Relaxed surfaces of PbHf7Mg8F48 (Fm-3m)

Miller indices refer to the conventional cell with roughly a = 15.9 Å. A slab's termination, or an adsorbate's site, needn't be the most stable one. Unless it was free, the lattice is the bulk crystal's, which may come from another functional.

A (100) slab (96 F, 14 Hf, 16 Mg and 2 Pb atoms), relaxed in r2SCAN with the first 56 atoms held:
128
Lattice="11.2682 0 0 0 11.2682 0 0 0 30.9542" pbc="T T F"
Mg 0 0 13.513
Mg 5.634 0 13.485
F 1.402 1.402 13.495
F 4.232 1.402 13.485
F 7.036 1.402 13.485
F 9.866 1.402 13.495
Hf 2.817 2.817 13.485
Hf 8.451 2.817 13.485
F 1.402 4.232 13.485
F 4.232 4.232 13.475
F 7.036 4.232 13.475
F 9.866 4.232 13.485
Mg 0 5.634 13.485
Mg 5.634 5.634 13.457
F 1.402 7.036 13.485
F 4.232 7.036 13.475
F 7.036 7.036 13.475
F 9.866 7.036 13.485
Hf 2.817 8.451 13.485
Hf 8.451 8.451 13.485
F 1.402 9.866 13.495
F 4.232 9.866 13.485
F 7.036 9.866 13.485
F 9.866 9.866 13.495
F 5.634 5.634 15.417
F 0 0 15.473
F 5.634 0 15.468
F 2.81 2.81 15.486
F 8.458 2.81 15.486
F 0 5.634 15.468
F 2.81 8.458 15.486
F 8.458 8.458 15.486
Hf 0 0 17.469
Hf 5.634 0 17.469
F 1.411 1.411 17.469
F 4.212 1.408 17.469
F 7.056 1.408 17.469
F 9.857 1.411 17.469
Mg 2.797 2.797 17.469
Mg 8.471 2.797 17.469
F 1.408 4.212 17.469
F 4.183 4.183 17.469
F 7.085 4.183 17.469
F 9.86 4.212 17.469
Hf 0 5.634 17.469
Pb 5.634 5.634 17.469
F 1.408 7.056 17.469
F 4.183 7.085 17.469
F 7.085 7.085 17.469
F 9.86 7.056 17.469
Mg 2.797 8.471 17.469
Mg 8.471 8.471 17.469
F 1.411 9.857 17.469
F 4.212 9.86 17.469
F 7.056 9.86 17.469
F 9.857 9.857 17.469
F 5.634 0 7.491
F 0 5.634 7.491
F 5.634 5.634 7.461
F 1.496 1.496 9.02
F 9.773 1.496 9.02
F 1.496 9.773 9.02
F 9.773 9.773 9.02
Pb 0 0 9.402
Hf 5.634 0 9.401
F 4.202 1.44 9.43
F 7.066 1.44 9.43
F 1.44 4.202 9.43
F 4.201 4.201 9.397
F 7.068 4.201 9.397
F 9.828 4.202 9.43
Hf 0 5.634 9.401
Hf 5.634 5.634 9.368
F 1.44 7.066 9.43
F 4.201 7.068 9.397
F 7.068 7.068 9.397
F 9.828 7.066 9.43
F 4.202 9.828 9.43
F 7.066 9.828 9.43
Mg 2.835 2.835 9.587
Mg 8.433 2.835 9.587
Mg 2.835 8.433 9.587
Mg 8.433 8.433 9.587
F 5.634 0 11.446
F 0 5.634 11.446
F 5.634 5.634 11.418
F 0 0 11.482
F 2.751 2.751 11.473
F 8.517 2.751 11.473
F 2.751 8.517 11.473
F 8.517 8.517 11.473
F 0 0 19.439
F 5.634 0 19.442
F 0 5.634 19.442
F 2.851 2.851 19.46
F 8.417 2.851 19.46
F 5.634 5.634 19.5
F 2.851 8.417 19.46
F 8.417 8.417 19.46
Mg 0 0 21.437
Mg 5.634 0 21.355
F 1.407 1.407 21.357
F 9.861 1.407 21.357
Mg 0 5.634 21.355
Mg 5.634 5.634 21.407
F 1.407 9.861 21.357
F 9.861 9.861 21.357
F 4.263 1.388 21.497
F 7.005 1.388 21.497
Hf 2.817 2.817 21.538
Hf 8.451 2.817 21.538
F 1.388 4.263 21.497
F 4.258 4.258 21.537
F 7.011 4.258 21.537
F 9.88 4.263 21.497
F 1.388 7.005 21.497
F 4.258 7.011 21.537
F 7.011 7.011 21.537
F 9.88 7.005 21.497
Hf 2.817 8.451 21.538
Hf 8.451 8.451 21.538
F 4.263 9.88 21.497
F 7.005 9.88 21.497
F 0 0 23.357
F 2.79 2.79 23.436
F 8.478 2.79 23.436
F 2.79 8.478 23.436
F 8.478 8.478 23.436

A (110) slab (96 F, 14 Hf, 16 Mg and 2 Pb atoms), relaxed in r2SCAN with the first 80 atoms held:
128
Lattice="11.2682 0 0 0 15.9356 0 0 0 29.0987" pbc="T T F"
Pb 0 0 11.732
Hf 5.634 0 11.732
F 5.634 2.001 11.732
F 0 2.053 11.732
Mg 0 4.012 11.732
Mg 5.634 3.984 11.732
F 0 5.972 11.732
F 5.634 5.966 11.732
Hf 0 7.968 11.732
Hf 5.634 7.968 11.732
F 0 9.964 11.732
F 5.634 9.969 11.732
Mg 0 11.924 11.732
Mg 5.634 11.952 11.732
F 0 13.883 11.732
F 5.634 13.934 11.732
F 1.402 3.994 13.134
F 4.232 3.984 13.134
F 7.036 3.984 13.134
F 9.866 3.994 13.134
F 1.411 7.968 13.144
F 4.212 7.968 13.14
F 7.056 7.968 13.14
F 9.857 7.968 13.144
F 1.402 11.942 13.134
F 9.866 11.942 13.134
F 4.232 11.952 13.134
F 7.036 11.952 13.134
F 1.451 0 13.184
F 4.226 0 13.154
F 7.042 0 13.154
F 9.817 0 13.184
Hf 2.817 3.984 14.549
Hf 8.451 3.984 14.549
F 2.81 5.985 14.542
F 8.458 5.985 14.542
Mg 2.797 7.968 14.53
Mg 8.471 7.968 14.53
F 2.81 9.951 14.542
F 8.458 9.951 14.542
Hf 2.817 11.952 14.549
Hf 8.451 11.952 14.549
Mg 2.837 0 14.569
Mg 8.431 0 14.569
F 2.824 1.983 14.556
F 8.444 1.983 14.556
F 2.824 13.953 14.556
F 8.444 13.953 14.556
F 1.408 7.968 15.944
F 4.183 7.968 15.915
F 7.085 7.968 15.915
F 9.86 7.968 15.944
F 1.422 0 15.958
F 4.223 0 15.955
F 7.045 0 15.955
F 9.846 0 15.958
F 1.402 3.984 15.965
F 4.232 3.974 15.964
F 7.036 3.974 15.964
F 9.866 3.984 15.965
F 1.402 11.952 15.965
F 4.232 11.962 15.964
F 7.036 11.962 15.964
F 9.866 11.952 15.965
Hf 0 0 17.366
Hf 5.634 0 17.366
F 0 2.001 17.366
F 5.634 1.996 17.366
Mg 0 3.984 17.366
Mg 5.634 3.956 17.366
F 5.634 5.915 17.366
F 0 5.966 17.366
Hf 0 7.968 17.366
Pb 5.634 7.968 17.366
F 0 9.969 17.366
F 5.634 10.02 17.366
Mg 0 11.952 17.366
Mg 5.634 11.98 17.366
F 0 13.934 17.366
F 5.634 13.94 17.366
F 4.473 7.968 7.318
F 1.695 0 7.507
F 1.36 3.99 7.625
F 4.234 3.999 7.609
F 1.36 11.946 7.625
F 4.234 11.936 7.609
Mg 3.314 7.968 8.668
Hf 2.806 4.027 8.849
Hf 2.806 11.909 8.849
Mg 2.725 0 8.997
F 2.726 6.106 9.004
F 2.726 9.83 9.004
F 2.84 2.009 9.181
F 2.84 13.926 9.181
F 0.866 0 9.872
F 0.265 7.968 9.869
F 4.145 0 10.377
F 7.07 0 10.449
F 1.296 4.061 10.37
F 4.294 4.067 10.374
F 4.108 7.968 10.438
F 1.296 11.874 10.37
F 4.294 11.868 10.374
F 7.075 7.968 10.453
F 1.441 0 18.645
F 9.742 0 18.661
F 6.93 3.907 18.729
F 9.929 3.9 18.724
F 1.436 7.968 18.65
F 9.779 7.968 18.722
F 6.93 12.029 18.729
F 9.929 12.035 18.724
F 5.899 0 19.23
F 6.5 7.968 19.227
F 8.474 5.958 19.918
F 8.474 9.977 19.918
F 8.36 1.862 20.095
Mg 8.359 7.968 20.102
F 8.36 14.073 20.095
Hf 8.44 3.941 20.25
Hf 8.44 11.994 20.25
Mg 8.948 0 20.431
F 6.994 3.978 21.474
F 9.869 3.969 21.49
F 6.994 11.958 21.474
F 9.869 11.967 21.49
F 7.329 7.968 21.591
F 10.107 0 21.781

A (100) slab (96 F, 14 Hf, 16 Mg and 2 Pb atoms), relaxed in r2SCAN with the first 64 atoms held:
128
Lattice="11.2682 0 0 0 11.2682 0 0 0 28.9528" pbc="T T F"
F 0 0 11.432
F 5.634 0 11.484
F 2.824 2.824 11.502
F 8.444 2.824 11.502
F 0 5.634 11.484
F 5.634 5.634 11.489
F 2.824 8.444 11.502
F 8.444 8.444 11.502
Pb 0 0 13.485
Hf 5.634 0 13.485
F 4.226 1.422 13.485
F 7.042 1.422 13.485
F 1.451 1.451 13.485
F 9.817 1.451 13.485
Mg 2.837 2.837 13.485
Mg 8.431 2.837 13.485
F 1.422 4.226 13.485
F 4.223 4.223 13.485
F 7.045 4.223 13.485
F 9.846 4.226 13.485
Hf 0 5.634 13.485
Hf 5.634 5.634 13.485
F 1.422 7.042 13.485
F 4.223 7.045 13.485
F 7.045 7.045 13.485
F 9.846 7.042 13.485
Mg 2.837 8.431 13.485
Mg 8.431 8.431 13.485
F 1.451 9.817 13.485
F 4.226 9.846 13.485
F 7.042 9.846 13.485
F 9.817 9.817 13.485
F 0 0 15.538
F 5.634 0 15.486
F 2.824 2.824 15.468
F 8.444 2.824 15.468
F 0 5.634 15.486
F 5.634 5.634 15.481
F 2.824 8.444 15.468
F 8.444 8.444 15.468
Mg 5.634 5.634 17.441
Mg 0 0 17.497
Mg 5.634 0 17.469
F 1.402 1.402 17.479
F 4.232 1.402 17.469
F 7.036 1.402 17.469
F 9.866 1.402 17.479
Hf 2.817 2.817 17.469
Hf 8.451 2.817 17.469
F 1.402 4.232 17.469
F 4.232 4.232 17.459
F 7.036 4.232 17.459
F 9.866 4.232 17.469
Mg 0 5.634 17.469
F 1.402 7.036 17.469
F 4.232 7.036 17.459
F 7.036 7.036 17.459
F 9.866 7.036 17.469
Hf 2.817 8.451 17.469
Hf 8.451 8.451 17.469
F 1.402 9.866 17.479
F 4.232 9.866 17.469
F 7.036 9.866 17.469
F 9.866 9.866 17.479
F 0 0 7.464
F 5.634 0 7.527
F 2.833 2.833 7.501
F 8.435 2.833 7.501
F 0 5.634 7.527
F 5.634 5.634 7.527
F 2.833 8.435 7.501
F 8.435 8.435 7.501
Mg 0 0 9.375
Mg 5.634 0 9.444
Hf 2.818 2.818 9.398
Hf 8.45 2.818 9.398
Mg 0 5.634 9.444
Mg 5.634 5.634 9.444
Hf 2.818 8.45 9.398
Hf 8.45 8.45 9.398
F 1.397 1.397 9.537
F 9.871 1.397 9.537
F 1.397 9.871 9.537
F 9.871 9.871 9.537
F 4.235 1.398 9.567
F 7.033 1.398 9.567
F 1.398 4.235 9.567
F 4.237 4.237 9.569
F 7.031 4.237 9.569
F 9.871 4.235 9.567
F 1.398 7.033 9.567
F 4.237 7.031 9.569
F 7.031 7.031 9.569
F 9.871 7.033 9.567
F 4.235 9.871 9.567
F 7.033 9.871 9.567
F 5.634 0 19.465
F 0 5.634 19.465
F 5.634 5.634 19.471
F 0 0 19.61
F 2.804 2.804 19.558
F 8.464 2.804 19.558
F 2.804 8.464 19.558
F 8.464 8.464 19.558
Hf 5.634 0 21.351
Mg 2.799 2.799 21.446
Mg 8.469 2.799 21.446
Hf 0 5.634 21.351
Mg 2.799 8.469 21.446
Mg 8.469 8.469 21.446
Hf 0 0 21.6
F 4.225 1.332 21.721
F 7.043 1.332 21.721
F 1.418 1.418 21.721
F 9.85 1.418 21.721
F 1.332 4.225 21.721
F 9.937 4.225 21.721
Pb 5.634 5.634 21.723
F 1.332 7.043 21.721
F 9.937 7.043 21.721
F 1.418 9.85 21.721
F 4.225 9.937 21.721
F 7.043 9.937 21.721
F 9.85 9.85 21.721
F 3.962 3.962 22.245
F 7.306 3.962 22.245
F 3.962 7.306 22.245
F 7.306 7.306 22.245

A (210) slab (144 F, 21 Hf, 24 Mg and 3 Pb atoms), relaxed in r2SCAN with the first 104 atoms held:
192
Lattice="15.9356 0 0 -7.9678 17.8165 0 0 0 29.2648" pbc="T T F"
F 0 8.854 11.93
F 0 0.013 11.953
F 7.968 0.004 11.97
F 3.994 8.916 11.962
F 7.968 8.905 11.956
F 11.942 8.916 11.962
F -3.984 17.808 11.953
F 3.984 17.808 11.953
Mg 0 1.794 12.823
F 1.983 1.786 12.84
Hf 3.984 1.782 12.848
Hf 11.952 1.782 12.848
F 13.953 1.786 12.84
F 0 6.231 12.836
F 7.968 6.249 12.845
Mg -4.012 10.69 12.848
F -2.053 10.69 12.848
Pb 0 10.69 12.848
F 2.053 10.69 12.848
Mg 4.012 10.69 12.848
F 5.972 10.69 12.848
Hf 7.968 10.69 12.848
F 9.964 10.69 12.848
F -3.984 15.148 12.84
F 3.984 15.148 12.84
F 5.985 1.777 12.857
Mg 7.968 1.769 12.873
F 9.951 1.777 12.857
F 3.984 6.232 12.857
F 11.952 6.232 12.857
F 0 15.149 12.861
F 7.968 15.131 12.852
F 0 3.56 13.726
F 3.984 3.572 13.743
F 7.968 3.551 13.744
F 11.952 3.572 13.743
F -3.994 12.463 13.735
F 3.994 12.463 13.735
F 7.968 12.475 13.741
F 0 12.526 13.766
F 0 0.918 14.576
F 3.994 0.887 14.638
F 7.968 0.893 14.627
F 11.942 0.887 14.638
F -2.001 5.345 14.63
Hf 0 5.345 14.63
F 2.001 5.345 14.63
Mg 3.984 5.345 14.63
F 5.966 5.345 14.63
Hf 7.968 5.345 14.63
F 9.969 5.345 14.63
Mg 11.952 5.345 14.63
F -3.994 9.803 14.622
F 3.994 9.803 14.622
F 7.968 9.797 14.633
F -5.985 14.244 14.626
F 5.985 14.244 14.626
Mg 7.968 14.228 14.618
Hf -3.984 14.253 14.63
F -1.983 14.262 14.634
Mg 0 14.278 14.642
F 1.983 14.262 14.634
Hf 3.984 14.253 14.63
F 0 9.772 14.684
F 0 7.13 15.534
F 3.984 7.118 15.517
F 7.968 7.139 15.516
F 11.952 7.118 15.517
F -3.974 16.043 15.525
F 0 16.031 15.519
F 3.974 16.043 15.525
F 7.968 15.981 15.494
Pb 0 0 16.412
F 2.053 0 16.412
Mg 4.012 0 16.412
F 5.972 0 16.412
Hf 7.968 0 16.412
F 9.964 0 16.412
Mg 11.924 0 16.412
F 13.883 0 16.412
F 7.968 4.441 16.415
F 0 4.459 16.424
F 3.984 4.458 16.403
F 11.952 4.458 16.403
Hf -3.984 8.908 16.412
F -1.983 8.904 16.421
Mg 0 8.896 16.437
F 1.983 8.904 16.421
Hf 3.984 8.908 16.412
F 5.985 8.913 16.403
Mg 7.968 8.921 16.387
F 9.951 8.913 16.403
F -3.984 13.358 16.42
F 0 13.375 16.408
F 3.984 13.358 16.42
F 7.968 13.358 16.399
F 0 1.836 17.33
F 3.994 1.774 17.298
F 7.968 1.785 17.304
F 11.942 1.774 17.298
F -3.984 10.698 17.307
F 0 10.677 17.307
F 3.984 10.698 17.307
F 7.968 10.686 17.29
F 0 4.527 7.491
F 0 1.76 8.242
F 5.552 3.378 8.668
F 10.383 3.378 8.668
Hf 0 3.46 9.079
F 2.065 3.468 9.082
Pb 7.968 3.538 9.082
F 13.871 3.468 9.082
F 3.931 7.999 9.316
F 12.005 7.999 9.316
F 0 16.912 9.298
F 7.968 16.934 9.311
Mg 3.908 3.612 9.433
Mg 12.028 3.612 9.433
F 7.968 5.615 9.933
F 0 5.319 10.08
F 3.956 5.322 10.197
F 11.979 5.322 10.197
F 7.968 14.257 10.192
F 0 14.186 10.348
F -5.856 15.972 10.901
F -2.101 15.969 10.903
F 2.101 15.969 10.903
F 5.856 15.972 10.901
F 3.986 2.539 10.985
F 11.95 2.539 10.985
F 0 2.731 11.014
F -1.932 7.168 11.02
F 1.932 7.168 11.02
Hf 3.987 7.153 11.032
F 5.994 7.18 11.019
F 9.941 7.18 11.019
Hf 11.949 7.153 11.032
Hf 0 16.014 10.991
Hf 7.968 15.996 10.968
F 7.968 2.69 11.101
Mg 0 6.911 11.094
F 7.968 11.467 11.091
Mg 7.968 7.095 11.163
Mg -3.994 16.1 11.244
Mg 3.994 16.1 11.244
Mg 0 3.541 18.068
Mg 7.968 3.537 18.148
F 5.999 3.591 18.145
F 9.937 3.591 18.145
F 7.968 7.985 18.08
F 3.892 8.093 18.136
F 12.043 8.093 18.136
Mg -3.997 12.498 18.131
Mg 3.997 12.498 18.131
F -4.076 16.794 18.122
F 4.076 16.794 18.122
F -2.03 12.437 18.226
F 2.03 12.437 18.226
F 5.94 12.389 18.211
Hf 7.968 12.398 18.244
F 9.995 12.389 18.211
F 0 16.984 18.22
F 1.87 3.637 18.315
Hf 3.992 3.597 18.284
Hf 11.943 3.597 18.284
F 14.065 3.637 18.315
Hf 0 12.444 18.289
F 7.968 17.163 18.366
F 7.968 14.311 18.902
F 3.924 5.337 19.091
F 12.011 5.337 19.091
F -4.068 14.148 19.123
F 4.068 14.148 19.123
F 0 14.252 19.127
Mg 7.968 15.926 19.799
F -1.99 15.999 19.851
Mg 0 16.017 19.909
F 1.99 15.999 19.851
F 3.929 2.662 19.961
F 12.007 2.662 19.961
F 7.968 3.667 20.013
F 0 11.537 19.952
F 7.968 11.777 20.037
Hf -4.001 16.023 20.043
Hf 4.001 16.023 20.043
F -6.104 16.013 20.125
F 6.104 16.013 20.125
F -4.048 17.789 20.787
F 4.048 17.789 20.787
F -3.959 15.095 21.722
F 3.959 15.095 21.722
F 0 16.592 21.68

A (111) slab (96 F, 14 Hf, 16 Mg and 2 Pb atoms), relaxed in r2SCAN with the first 68 atoms held:
128
Lattice="11.2682 0 0 -5.6341 9.7585 0 0 0 33.4008" pbc="T T F"
Mg 0 3.276 12.068
Mg 5.634 3.253 12.084
Mg -2.797 8.121 12.068
Mg 2.797 8.121 12.068
F 5.634 1.634 13.229
F 0 1.676 13.199
F -1.402 4.07 13.223
F 1.402 4.07 13.223
F 4.232 4.062 13.229
F 7.036 4.062 13.229
F -2.81 6.509 13.223
F 2.81 6.509 13.223
F -4.183 8.921 13.199
F -1.408 8.938 13.223
F 1.408 8.938 13.223
F 4.183 8.921 13.199
Pb 0 0 14.384
Hf 5.634 0 14.384
Hf -2.817 4.879 14.384
Hf 2.817 4.879 14.384
F 4.226 0.821 15.545
F 7.042 0.821 15.545
F 2.824 3.249 15.545
F 8.444 3.249 15.545
F -1.402 5.696 15.54
F 1.402 5.696 15.54
F 4.232 5.688 15.545
F 7.036 5.688 15.545
F 0 8.124 15.54
F 1.451 0.838 15.569
F 9.817 0.838 15.569
F 5.634 8.083 15.569
Mg 2.837 1.638 16.7
Mg 8.431 1.638 16.7
Mg 0 6.506 16.684
Mg 5.634 6.483 16.7
F 2.824 0.011 17.835
F 8.444 0.011 17.835
F 1.422 2.44 17.835
F 4.223 2.438 17.832
F 7.045 2.438 17.832
F 9.846 2.44 17.835
F 0 4.887 17.829
F 5.634 4.882 17.832
F -1.402 7.315 17.829
F 1.402 7.315 17.829
F 4.232 7.307 17.835
F 7.036 7.307 17.835
Hf 0 3.253 18.984
Hf 5.634 3.253 18.984
Hf -2.817 8.132 18.984
Hf 2.817 8.132 18.984
F 0 1.619 20.14
F 5.634 1.623 20.137
F -1.422 4.066 20.134
F 1.422 4.066 20.134
F 4.223 4.068 20.137
F 7.045 4.068 20.137
F -2.824 6.494 20.134
F 2.824 6.494 20.134
F -4.232 8.949 20.14
F 4.232 8.949 20.14
F -1.402 8.957 20.134
F 1.402 8.957 20.134
Mg 0 0 21.285
Mg 5.634 0.023 21.268
Mg 2.837 4.868 21.268
Mg 8.431 4.868 21.268
F 0 7.476 8.156
F 5.634 7.48 8.189
F 2.822 2.76 8.401
F 8.446 2.76 8.401
F 4.276 0.257 8.939
F 6.992 0.257 8.939
F 1.35 0.261 8.977
F 9.918 0.261 8.977
F -1.474 5.308 9.156
F 1.474 5.308 9.156
F 4.163 5.311 9.174
F 7.105 5.311 9.174
Hf 2.823 1.195 9.667
Hf 8.445 1.195 9.667
Mg 2.818 4.12 9.733
Mg 8.45 4.12 9.733
Hf 0 6.54 9.788
Hf 5.634 6.542 9.82
F -1.548 2.779 10.687
F 1.548 2.779 10.687
F 4.094 2.769 10.689
F 7.174 2.769 10.689
F -1.419 7.495 10.846
F 1.419 7.495 10.846
F -4.202 7.491 10.866
F 4.202 7.491 10.866
F 0 5.069 11.259
F 5.634 5.057 11.275
F 2.846 0.229 11.379
F 8.423 0.229 11.379
F 0 7.873 21.879
F 5.634 7.899 21.984
F 2.828 3.066 22.086
F 8.44 3.066 22.086
F 1.395 0.634 22.496
F 4.249 0.64 22.49
F 7.02 0.64 22.49
F 9.873 0.634 22.496
F -1.284 5.306 22.681
F 1.284 5.306 22.681
F 4.36 5.365 22.671
F 6.908 5.365 22.671
Hf 2.822 1.586 23.546
Hf 8.446 1.586 23.546
Mg 0 4.002 23.647
Mg 5.634 4.018 23.625
Pb 0 6.938 23.692
Hf 5.634 6.947 23.705
F -1.347 2.807 24.196
F 1.347 2.807 24.196
F 4.292 2.823 24.186
F 6.977 2.823 24.186
F -1.625 7.881 24.316
F 1.625 7.881 24.316
F -4.196 7.9 24.436
F 4.196 7.9 24.436
F 0 5.335 25.026
F 5.634 5.375 24.96
F 2.842 0.65 25.178
F 8.426 0.65 25.178
